Relaxed structures from a DFT study of these cases:
- C in place of one Si atom in the top plane of the Si-terminated PtSi(011) surface; axes b < a < c
- C in place of one Si atom 1.9 Å below the Si-terminated PtSi(011) surface; axes b < a < c
- C in place of one Si atom 3.1 Å below the Si-terminated PtSi(011) surface; axes b < a < c
- C in place of one Si atom 5.1 Å below the Si-terminated PtSi(011) surface; axes b < a < c

They can include metastable forms, forms that only their symmetry keeps from distorting, and reference structures, such as a clean host or a free molecule. Many lattices were held, and may come from another functional. Learned potentials proposed many of the starting structures, and made any amorphous part.

A slab (1 C, 32 Pt and 31 Si atoms), relaxed in rev-vdW-DF2 with the first 20 atoms held:
64
Lattice="8.9815 0 0 -1.863 8.7861 0 0 0 24.9" pbc="T T F"
Si 0.197 2.176 5.5
Si 5.962 3.749 5.5
Si 3.756 6.569 5.5
Si 0.54 8.143 5.5
Pt 2.426 1.629 6.359
Pt 6.959 1.682 6.359
Pt 5.985 6.022 6.359
Pt 1.537 6.075 6.359
Pt -0.69 4.241 6.709
Pt 3.758 4.189 6.709
Pt -1.664 8.582 6.709
Pt 2.869 8.634 6.709
Si 4.755 2.121 7.567
Si 1.539 3.695 7.567
Si -0.667 6.514 7.567
Si 5.098 8.088 7.567
Si 1.659 0.991 8.597
Si 7.425 2.565 8.597
Si 5.218 5.384 8.597
Si 2.002 6.958 8.597
Pt 3.854 0.462 9.523
Pt 8.403 0.527 9.52
Pt 2.972 4.904 9.499
Pt 7.427 4.859 9.497
Pt 5.189 3.038 9.786
Pt 0.731 3.085 9.824
Pt -0.235 7.44 9.801
Pt 4.286 7.464 9.783
Si 6.166 0.951 10.62
Si 0.753 5.36 10.636
Si 6.531 6.95 10.63
Si 2.968 2.549 10.657
Si 6.633 4.233 11.717
Si 3.424 5.834 11.719
Si 1.199 8.642 11.75
Si -0.141 1.42 11.753
Pt 4.388 3.751 12.563
Pt 3.443 8.122 12.598
Pt -0.143 3.702 12.665
Pt -1.015 8.156 12.664
Pt 6.608 1.881 12.793
Pt 1.228 6.31 12.826
Pt 5.734 6.3 12.81
Pt 2.142 1.907 12.852
Si 4.39 1.448 13.727
Si 2.127 4.172 13.716
Si -1 5.849 13.712
Si 5.719 8.576 13.719
Si 7.96 3.166 14.938
Si 4.761 4.722 14.854
Si 2.511 7.502 14.868
Si 1.135 0.192 15.138
Pt 4.77 7.113 15.479
Pt 5.67 2.588 15.571
Pt 7.925 0.888 15.746
Pt 1.26 2.622 15.678
Pt 0.314 6.883 15.654
Pt 3.44 0.812 15.816
Pt 2.573 5.175 15.813
Pt 6.991 5.255 15.762
Si 5.753 0.277 16.659
Si 3.543 3.101 16.783
Si 0.516 4.573 16.918
C -0.766 5.873 17.217

A slab (1 C, 32 Pt and 31 Si atoms), relaxed in rev-vdW-DF2 with the first 20 atoms held:
64
Lattice="8.9815 0 0 -1.863 8.7861 0 0 0 24.9" pbc="T T F"
Si 0.197 2.176 5.5
Si 5.962 3.749 5.5
Si 3.756 6.569 5.5
Si 0.54 8.143 5.5
Pt 2.426 1.629 6.359
Pt 6.959 1.682 6.359
Pt 5.985 6.022 6.359
Pt 1.537 6.075 6.359
Pt -0.69 4.241 6.709
Pt 3.758 4.189 6.709
Pt -1.664 8.582 6.709
Pt 2.869 8.634 6.709
Si 4.755 2.121 7.567
Si 1.539 3.695 7.567
Si -0.667 6.514 7.567
Si 5.098 8.088 7.567
Si 1.659 0.991 8.597
Si 7.425 2.565 8.597
Si 5.218 5.384 8.597
Si 2.002 6.958 8.597
Pt 3.86 0.462 9.518
Pt 8.395 0.518 9.508
Pt 2.969 4.903 9.495
Pt 7.424 4.854 9.524
Pt 5.183 3.047 9.79
Pt 0.726 3.066 9.82
Pt -0.234 7.441 9.791
Pt 4.284 7.464 9.81
Si 6.165 0.961 10.608
Si 2.971 2.552 10.646
Si 0.74 5.346 10.596
Si 6.534 6.955 10.639
Si -0.13 1.424 11.74
Si 6.644 4.243 11.744
Si 3.425 5.819 11.723
Si 1.201 8.629 11.74
Pt 4.416 3.767 12.619
Pt -1.022 8.142 12.64
Pt 3.42 8.095 12.625
Pt -0.155 3.68 12.711
Pt 1.189 6.249 12.749
Pt 2.161 1.908 12.835
Pt 6.614 1.893 12.783
Pt 5.721 6.323 12.832
Si 4.42 1.461 13.729
Si 2.129 4.176 13.708
Si -1.012 5.825 13.734
Si 5.694 8.61 13.678
Si 4.818 4.656 14.93
Si 2.596 7.573 14.903
Si 1.208 0.302 14.994
Si 7.981 3.158 15.03
Pt 0.407 6.992 15.485
Pt 5.784 2.552 15.642
Pt 1.263 2.669 15.622
Pt 4.789 6.979 15.647
Pt 3.467 0.885 15.817
Pt 2.577 5.182 15.793
Pt 7.939 0.65 15.864
Pt 7.043 5.478 15.895
C 6.596 7.429 16.454
Si 0.309 4.831 16.726
Si 3.515 3.129 16.834
Si 5.641 0.336 16.88

A slab (1 C, 32 Pt and 31 Si atoms), relaxed in rev-vdW-DF2 with the first 20 atoms held:
64
Lattice="8.9815 0 0 -1.863 8.7861 0 0 0 24.9" pbc="T T F"
Si 0.197 2.176 5.5
Si 5.962 3.749 5.5
Si 3.756 6.569 5.5
Si 0.54 8.143 5.5
Pt 2.426 1.629 6.359
Pt 6.959 1.682 6.359
Pt 5.985 6.022 6.359
Pt 1.537 6.075 6.359
Pt -0.69 4.241 6.709
Pt 3.758 4.189 6.709
Pt -1.664 8.582 6.709
Pt 2.869 8.634 6.709
Si 4.755 2.121 7.567
Si 1.539 3.695 7.567
Si -0.667 6.514 7.567
Si 5.098 8.088 7.567
Si 1.659 0.991 8.597
Si 7.425 2.565 8.597
Si 5.218 5.384 8.597
Si 2.002 6.958 8.597
Pt 3.854 0.458 9.523
Pt 8.396 0.516 9.506
Pt 2.979 4.914 9.512
Pt 7.423 4.86 9.501
Pt 5.194 3.039 9.792
Pt 0.73 3.071 9.79
Pt -0.237 7.436 9.798
Pt 4.279 7.472 9.81
Si 6.16 0.949 10.633
Si 2.968 2.55 10.635
Si 0.74 5.345 10.618
Si 6.528 6.956 10.64
Si -0.145 1.426 11.737
Si 6.624 4.247 11.725
Si 3.429 5.84 11.735
Si 1.222 8.631 11.759
Pt -0.142 3.715 12.613
Pt 4.384 3.751 12.575
Pt 3.428 8.093 12.706
Pt -1.014 8.173 12.658
Pt 2.151 1.913 12.806
Pt 6.612 1.9 12.811
Pt 1.206 6.276 12.77
Pt 5.735 6.299 12.82
Si 2.12 4.173 13.703
Si -0.997 5.866 13.715
Si 5.727 8.599 13.703
Si 4.387 1.453 13.757
Si 7.888 3.081 14.883
Si 4.748 4.675 14.881
Si 2.594 7.591 15.032
Si 1.082 0.223 15.12
Pt 0.337 6.951 15.516
Pt 4.887 7.038 15.495
Pt 1.179 2.658 15.557
Pt 5.607 2.562 15.651
Pt 7.028 5.169 15.718
Pt 3.343 0.846 15.813
Pt 7.874 0.823 15.836
Pt 2.54 5.199 15.786
Si 0.241 4.767 16.623
C 4.402 8.626 16.588
Si 3.423 3.125 16.78
Si 5.155 0.872 17.578

A slab (1 C, 32 Pt and 31 Si atoms), relaxed in rev-vdW-DF2 with the first 20 atoms held:
64
Lattice="8.9815 0 0 -1.863 8.7861 0 0 0 24.9" pbc="T T F"
Si 0.197 2.176 5.5
Si 5.962 3.749 5.5
Si 3.756 6.569 5.5
Si 0.54 8.143 5.5
Pt 2.426 1.629 6.359
Pt 6.959 1.682 6.359
Pt 5.985 6.022 6.359
Pt 1.537 6.075 6.359
Pt -0.69 4.241 6.709
Pt 3.758 4.189 6.709
Pt -1.664 8.582 6.709
Pt 2.869 8.634 6.709
Si 4.755 2.121 7.567
Si 1.539 3.695 7.567
Si -0.667 6.514 7.567
Si 5.098 8.088 7.567
Si 1.659 0.991 8.597
Si 7.425 2.565 8.597
Si 5.218 5.384 8.597
Si 2.002 6.958 8.597
Pt 8.393 0.521 9.518
Pt 2.974 4.906 9.503
Pt 7.417 4.856 9.544
Pt 3.852 0.471 9.562
Pt -0.223 7.442 9.73
Pt 5.182 3.041 9.783
Pt 0.726 3.065 9.823
Pt 4.284 7.466 9.807
Si 6.162 0.959 10.618
Si 0.744 5.358 10.593
Si 6.535 6.958 10.646
Si 2.968 2.567 10.674
Si 3.413 5.836 11.734
Si -0.152 1.437 11.771
Si 6.61 4.244 11.755
Si 1.166 8.649 11.781
Pt -1.094 8.098 12.476
Pt 4.37 3.761 12.619
Pt 3.415 8.123 12.643
Pt -0.165 3.709 12.683
Pt 1.19 6.293 12.745
Pt 2.115 1.921 12.832
Pt 6.582 1.891 12.774
Pt 5.692 6.297 12.857
Si 2.094 4.176 13.71
Si -1.005 5.902 13.713
Si 5.746 8.608 13.697
Si 4.342 1.443 13.751
Si 4.805 4.824 14.915
Si 2.578 7.588 14.921
Si 8 3.242 14.971
Pt 5.65 2.644 15.517
Pt 0.341 6.962 15.496
Pt 4.84 7.177 15.613
Pt 7.878 0.942 15.742
Pt 3.299 0.828 15.841
Pt 1.234 2.604 15.842
Pt 2.551 5.21 15.762
Pt 7.057 5.354 15.822
C 1.227 0.517 16.171
Si 5.663 0.404 16.711
Si 7.314 7.842 16.709
Si 3.565 3.197 16.788
Si 0.32 4.8 16.75

A slab (1 C, 32 Pt and 31 Si atoms), relaxed in rev-vdW-DF2 with the first 20 atoms held:
64
Lattice="8.9815 0 0 -1.863 8.7861 0 0 0 24.9" pbc="T T F"
Si 0.197 2.176 5.5
Si 5.962 3.749 5.5
Si 3.756 6.569 5.5
Si 0.54 8.143 5.5
Pt 2.426 1.629 6.359
Pt 6.959 1.682 6.359
Pt 5.985 6.022 6.359
Pt 1.537 6.075 6.359
Pt -0.69 4.241 6.709
Pt 3.758 4.189 6.709
Pt -1.664 8.582 6.709
Pt 2.869 8.634 6.709
Si 4.755 2.121 7.567
Si 1.539 3.695 7.567
Si -0.667 6.514 7.567
Si 5.098 8.088 7.567
Si 1.659 0.991 8.597
Si 7.425 2.565 8.597
Si 5.218 5.384 8.597
Si 2.002 6.958 8.597
Pt 3.854 0.466 9.508
Pt 8.381 0.527 9.512
Pt 2.979 4.907 9.491
Pt 7.409 4.852 9.518
Pt 5.191 3.016 9.805
Pt 0.74 3.068 9.807
Pt -0.219 7.444 9.764
Pt 4.294 7.464 9.781
Si 0.752 5.362 10.604
Si 6.535 6.948 10.643
Si 6.12 0.929 10.69
Si 2.989 2.559 10.693
Si -0.213 1.482 11.727
Si 6.559 4.224 11.734
Si 3.431 5.82 11.722
Si 1.252 8.775 11.822
Pt -1.055 8.168 12.502
Pt 4.319 3.741 12.605
Pt -0.179 3.8 12.552
Pt 3.409 8.082 12.574
Pt 1.216 6.315 12.749
Pt 2.025 1.919 12.813
Pt 6.602 1.869 12.821
Pt 5.713 6.302 12.84
Si 2.151 4.217 13.669
Si -0.994 5.904 13.668
Si 5.612 8.574 13.704
Si 1.246 0.466 14.758
Si 7.846 3.204 14.786
Si 4.782 4.745 14.871
Si 2.658 7.852 14.903
Pt 5.597 2.587 15.488
Pt 1.117 2.868 15.473
Pt 0.371 7.115 15.467
Pt 4.895 7.091 15.635
Pt 8.001 0.89 15.735
Pt 7.053 5.294 15.747
C 4.651 0.72 15.801
Pt 2.567 5.339 15.756
Pt 2.786 0.946 16.524
Si 0.3 4.856 16.634
Si 3.507 3.219 16.676
Si 7.184 7.618 16.696
Si 5.985 0.311 17.05

A slab (1 C, 32 Pt and 31 Si atoms), relaxed in rev-vdW-DF2 with the first 20 atoms held:
64
Lattice="8.9815 0 0 -1.863 8.7861 0 0 0 24.9" pbc="T T F"
Si 0.197 2.176 5.5
Si 5.962 3.749 5.5
Si 3.756 6.569 5.5
Si 0.54 8.143 5.5
Pt 2.426 1.629 6.359
Pt 6.959 1.682 6.359
Pt 5.985 6.022 6.359
Pt 1.537 6.075 6.359
Pt -0.69 4.241 6.709
Pt 3.758 4.189 6.709
Pt -1.664 8.582 6.709
Pt 2.869 8.634 6.709
Si 4.755 2.121 7.567
Si 1.539 3.695 7.567
Si -0.667 6.514 7.567
Si 5.098 8.088 7.567
Si 1.659 0.991 8.597
Si 7.425 2.565 8.597
Si 5.218 5.384 8.597
Si 2.002 6.958 8.597
Pt 3.863 0.469 9.498
Pt 8.397 0.534 9.541
Pt 2.963 4.891 9.503
Pt 7.415 4.863 9.502
Pt 4.299 7.46 9.747
Pt 5.186 3.032 9.82
Pt 0.717 3.082 9.797
Pt -0.218 7.449 9.8
Si 0.739 5.353 10.627
Si 6.534 6.954 10.632
Si 6.15 0.945 10.681
Si 2.967 2.54 10.668
Si 6.59 4.243 11.722
Si 3.431 5.785 11.715
Si -0.177 1.481 11.754
Si 1.218 8.707 11.775
Pt 3.435 8.039 12.474
Pt -0.207 3.735 12.649
Pt -1.069 8.174 12.58
Pt 4.36 3.708 12.681
Pt 2.071 1.909 12.817
Pt 1.199 6.294 12.793
Pt 5.725 6.296 12.83
Pt 6.509 1.841 12.895
Si 2.116 4.195 13.707
Si -1.007 5.905 13.734
Si 5.629 8.581 13.716
C 4.789 2.109 14.026
Si 2.595 7.688 14.759
Si 1.225 0.469 14.853
Si 4.795 4.889 14.939
Si 8.028 3.305 14.984
Pt 3.579 1.079 15.308
Pt 0.326 7.153 15.541
Pt 1.324 2.813 15.625
Pt 4.842 7.22 15.638
Pt 5.77 2.787 15.734
Pt 2.531 5.396 15.736
Pt 7.963 0.969 15.766
Pt 7.047 5.409 15.861
Si 5.645 0.444 16.71
Si 3.486 3.312 16.781
Si 0.335 4.918 16.784
Si 7.119 7.712 16.751

A slab (1 C, 32 Pt and 31 Si atoms), relaxed in rev-vdW-DF2 with the first 20 atoms held:
64
Lattice="8.9815 0 0 -1.863 8.7861 0 0 0 24.9" pbc="T T F"
Si 0.197 2.176 5.5
Si 5.962 3.749 5.5
Si 3.756 6.569 5.5
Si 0.54 8.143 5.5
Pt 2.426 1.629 6.359
Pt 6.959 1.682 6.359
Pt 5.985 6.022 6.359
Pt 1.537 6.075 6.359
Pt -0.69 4.241 6.709
Pt 3.758 4.189 6.709
Pt -1.664 8.582 6.709
Pt 2.869 8.634 6.709
Si 4.755 2.121 7.567
Si 1.539 3.695 7.567
Si -0.667 6.514 7.567
Si 5.098 8.088 7.567
Si 1.659 0.991 8.597
Si 7.425 2.565 8.597
Si 5.218 5.384 8.597
Si 2.002 6.958 8.597
Pt 3.898 0.48 9.49
Pt 7.4 4.847 9.514
Pt 2.912 4.893 9.508
Pt 8.387 0.553 9.55
Pt 4.338 7.413 9.675
Pt 0.725 3.089 9.814
Pt 5.121 3.055 9.789
Pt -0.23 7.48 9.756
Si 6.14 0.981 10.57
Si 0.7 5.417 10.635
Si 2.93 2.387 10.68
Si 6.556 6.964 10.679
Si 6.478 4.238 11.699
Si 3.303 5.802 11.705
Si -0.232 1.502 11.77
Pt 3.606 8.092 12.196
Pt -0.279 3.836 12.588
Pt 4.237 3.784 12.645
Pt -1.165 8.27 12.678
Pt 6.482 1.913 12.816
Pt 2 2.04 12.836
Pt 1.115 6.474 12.787
Pt 5.677 6.247 12.858
C 2.141 8.159 13.598
Si 4.08 1.273 13.721
Si 1.948 4.292 13.698
Si 5.523 8.553 13.666
Si -1.047 5.963 13.754
Si 7.756 3.18 14.823
Si 4.555 4.786 14.913
Si 1.049 0.368 14.95
Si 2.302 7.587 15.343
Pt 5.438 2.586 15.45
Pt 1.038 2.715 15.601
Pt 4.661 7.105 15.642
Pt 7.732 0.882 15.748
Pt 2.294 5.241 15.847
Pt 6.819 5.251 15.751
Pt 0.015 7.01 15.886
Pt 3.179 0.929 16.063
Si 5.545 0.449 16.811
Si 3.321 3.212 16.787
Si 0.02 4.656 16.783
Si 6.792 7.598 16.797
